Relaxed point defects in Sc8C3N (R-3m)

Each is one defect in a periodic cell, named by the atoms that it adds and removes. Nearby atoms may have rearranged, and its site needn't be the most stable one. Unless it was free, the lattice is the bulk crystal's, which may come from another functional.

One interstitial Ga atom (C18GaN6Sc48), relaxed in r2SCAN with the lattice free:
73
Lattice="-3.3102 -1.9111 11.0237 -13.2512 -7.6506 11.0195 3.3235 -9.5666 22.0495" pbc="T T T"
Sc -1.732 -1.003 1.639
N -3.345 -1.935 2.796
Sc -8.27 -4.778 7.023
Sc -3.312 -1.915 6.991
C -5.007 -2.894 8.159
C -1.614 -2.895 8.158
Sc -3.31 -3.92 9.378
Sc -6.582 -3.804 9.497
Sc -0.04 -3.804 9.5
Ga -3.309 -1.914 11.02
Sc -9.977 -5.763 12.539
Sc -3.306 -5.69 12.54
Sc 0.031 -5.75 12.56
Sc -6.641 -5.749 12.558
C -8.277 -6.704 13.775
C -4.97 -6.694 13.776
C -11.553 -6.673 13.877
C -3.308 -3.873 13.882
Sc -13.248 -7.652 15.045
Sc -9.911 -7.656 15.045
Sc -6.621 -7.655 15.033
Sc -8.289 -4.789 15.013
Sc -1.634 -4.809 15.049
Sc -4.981 -4.805 15.05
Sc -13.221 -9.563 18.009
Sc -9.933 -9.567 18.027
Sc -6.621 -9.581 18.05
Sc -8.287 -6.718 18.014
Sc -4.95 -6.723 18.015
Sc -1.661 -6.692 18.052
N -6.62 -7.691 19.236
N -13.214 -7.632 19.24
N -0.024 -7.636 19.238
C -11.59 -10.516 19.284
C -9.928 -7.657 19.285
C -3.312 -7.66 19.287
Sc -14.827 -8.564 20.397
Sc 1.587 -8.567 20.404
Sc -11.573 -8.596 20.502
Sc -8.275 -8.633 20.503
Sc -4.967 -8.636 20.504
Sc -1.668 -8.599 20.505
Sc -11.568 -10.535 23.58
Sc -8.269 -10.498 23.582
Sc -4.961 -10.5 23.583
Sc -1.663 -10.537 23.584
Sc -14.823 -10.567 23.682
N -13.212 -11.497 24.848
C -9.924 -11.473 24.798
C -3.308 -11.477 24.801
N -6.616 -11.442 24.85
C -4.952 -8.607 24.801
C -1.646 -8.618 24.802
Sc -11.575 -12.441 26.034
Sc -6.615 -9.553 26.036
Sc -8.286 -12.411 26.071
Sc -4.949 -12.415 26.071
Sc -3.304 -9.567 26.059
Sc -0.015 -9.571 26.076
Sc -11.602 -14.325 29.036
Sc -8.255 -14.328 29.035
Sc -3.325 -11.478 29.04
Sc -6.615 -11.479 29.053
C -9.928 -15.261 30.203
C -11.594 -12.438 30.309
C -8.266 -12.44 30.309
C -4.959 -12.43 30.311
Sc -13.267 -13.383 31.525
Sc -9.93 -13.444 31.546
Sc -6.595 -13.385 31.527
Sc -13.196 -15.329 34.585
Sc -9.926 -15.214 34.707
C -11.622 -16.239 35.927
